Relaxed structures from a DFT study of the Σ57 (774)[1-10] symmetric tilt grain boundary in bcc Nb

They can include metastable forms and reference structures, such as a clean host or a free molecule. Learned potentials proposed many of the starting structures, and made any amorphous part.

The cleaved cell (Nb84), relaxed in r2SCAN under constraints:
84
Lattice="4.6718 0 0 -2.3359 12.4702 0 0 0 39.1853" pbc="T T F"
Nb 0.225 10.937 7.116
Nb 0.205 5.465 7.311
Nb -2.11 12.464 7.461
Nb 2.542 7.021 7.722
Nb 2.563 1.438 7.976
Nb 0.211 8.403 8.326
Nb 0.221 2.992 8.538
Nb 2.554 10.018 8.851
Nb 2.548 4.531 9.047
Nb 0.228 11.521 9.591
Nb 0.205 6.046 9.819
Nb 0.233 0.601 10.111
Nb 2.542 7.578 10.433
Nb 2.567 2.147 10.681
Nb 0.214 9.095 11.078
Nb 0.216 3.657 11.267
Nb 2.567 10.599 11.725
Nb 2.533 5.144 11.926
Nb 0.251 12.156 12.261
Nb 0.194 6.669 12.553
Nb 0.246 1.24 12.807
Nb 2.541 8.159 13.25
Nb 2.556 2.762 13.426
Nb 0.237 9.678 13.857
Nb 0.194 4.312 14.05
Nb -2.068 11.232 14.448
Nb 2.504 5.804 14.752
Nb 2.602 0.338 14.983
Nb 0.19 7.28 15.434
Nb 0.228 1.894 15.565
Nb 2.601 8.78 16.059
Nb 2.533 3.424 16.209
Nb 0.291 10.305 16.521
Nb 0.154 4.926 16.965
Nb -2.072 11.917 17.159
Nb 2.572 1.019 17.631
Nb 2.506 6.429 17.559
Nb 0.208 7.901 18.401
Nb 0.139 2.507 18.501
Nb 2.672 9.468 18.819
Nb 2.463 4.037 18.899
Nb 0.317 10.97 18.987
Nb 2.336 1.451 20.193
Nb 0 5.388 20.193
Nb 2.336 6.946 20.193
Nb 2.336 12.438 20.193
Nb -0.317 10.97 21.399
Nb 2.209 4.037 21.487
Nb 2 9.468 21.567
Nb -0.139 2.507 21.885
Nb -0.208 7.901 21.985
Nb 2.099 1.019 22.755
Nb 2.165 6.429 22.827
Nb 2.072 11.917 23.227
Nb -0.154 4.926 23.421
Nb -0.291 10.305 23.865
Nb 2.139 3.424 24.177
Nb 2.071 8.78 24.326
Nb -0.228 1.894 24.821
Nb -0.19 7.28 24.952
Nb 2.07 0.338 25.403
Nb 2.168 5.804 25.634
Nb 2.068 11.232 25.938
Nb -0.194 4.312 26.335
Nb -0.237 9.678 26.529
Nb 2.115 2.778 26.969
Nb 2.128 8.158 27.121
Nb 4.427 1.218 27.528
Nb -0.197 6.687 27.814
Nb -0.254 12.16 28.105
Nb 2.135 5.205 28.467
Nb 2.102 10.622 28.671
Nb -0.219 3.677 29.088
Nb -0.217 9.079 29.268
Nb 2.1 2.129 29.62
Nb 2.129 7.573 30.043
Nb 4.428 0.607 30.331
Nb -0.202 6.058 30.591
Nb -0.242 11.438 30.809
Nb 2.127 4.512 31.221
Nb 2.112 10.045 31.361
Nb -0.234 3.079 31.745
Nb -0.207 8.494 31.796
Nb 2.088 1.537 32.069

The cleaved cell (Nb84), relaxed in r2SCAN under constraints:
84
Lattice="4.6718 0 0 -2.3359 12.4702 0 0 0 39.1853" pbc="T T F"
Nb 0.198 5.558 6.661
Nb 2.536 7.033 7.077
Nb 2.565 1.475 7.544
Nb 0.203 8.451 7.622
Nb 0.219 3.008 7.851
Nb 2.558 10.041 8.248
Nb 2.544 4.49 8.377
Nb 0.237 11.432 8.806
Nb 0.202 6.065 9.16
Nb 0.236 0.561 9.278
Nb 2.54 7.591 9.734
Nb 2.566 2.103 10.019
Nb 0.216 9.1 10.357
Nb 0.216 3.627 10.563
Nb 2.57 10.637 10.983
Nb 2.533 5.151 11.219
Nb 0.253 12.144 11.541
Nb 0.195 6.669 11.85
Nb 0.244 1.206 12.116
Nb 2.544 8.171 12.511
Nb 2.557 2.752 12.707
Nb 0.237 9.678 13.134
Nb 0.194 4.312 13.327
Nb -2.068 11.232 13.725
Nb 2.504 5.804 14.029
Nb 2.602 0.338 14.26
Nb 0.19 7.28 14.711
Nb 0.228 1.894 14.842
Nb 2.601 8.78 15.336
Nb 2.533 3.424 15.486
Nb 0.291 10.305 15.798
Nb 0.154 4.926 16.242
Nb -2.072 11.917 16.436
Nb 2.506 6.429 16.836
Nb 2.572 1.019 16.908
Nb 0.208 7.901 17.678
Nb 0.139 2.507 17.778
Nb 2.672 9.468 18.096
Nb 2.463 4.037 18.176
Nb 0.317 10.97 18.263
Nb 2.336 1.451 19.47
Nb 0 5.388 19.47
Nb 2.336 6.946 19.47
Nb 2.336 12.438 19.47
Nb -0.317 10.97 20.676
Nb 2.209 4.037 20.764
Nb 2 9.468 20.844
Nb -0.139 2.507 21.161
Nb -0.208 7.901 21.261
Nb 2.099 1.019 22.032
Nb 2.165 6.429 22.104
Nb 2.072 11.917 22.504
Nb -0.154 4.926 22.697
Nb -0.291 10.305 23.142
Nb 2.139 3.424 23.454
Nb 2.071 8.78 23.603
Nb -0.228 1.894 24.098
Nb -0.19 7.28 24.228
Nb 2.07 0.338 24.679
Nb 2.168 5.804 24.911
Nb 2.068 11.232 25.215
Nb -0.194 4.312 25.612
Nb -0.237 9.678 25.806
Nb 2.114 2.781 26.246
Nb 2.13 8.151 26.404
Nb 4.421 1.234 26.81
Nb -0.19 6.68 27.122
Nb -0.259 12.136 27.349
Nb 2.14 5.184 27.784
Nb 2.099 10.549 27.897
Nb -0.219 3.649 28.393
Nb -0.221 9.02 28.616
Nb 2.094 2.108 28.957
Nb 2.133 7.527 29.341
Nb 4.424 0.546 29.486
Nb -0.194 5.979 29.913
Nb -0.24 11.435 30.013
Nb 2.127 4.48 30.51
Nb 2.105 9.97 30.74
Nb -0.248 2.957 31.042
Nb -0.227 8.476 31.32
Nb 2.083 1.325 31.562
Nb 2.093 12.323 32.086
Nb -0.229 10.734 32.524
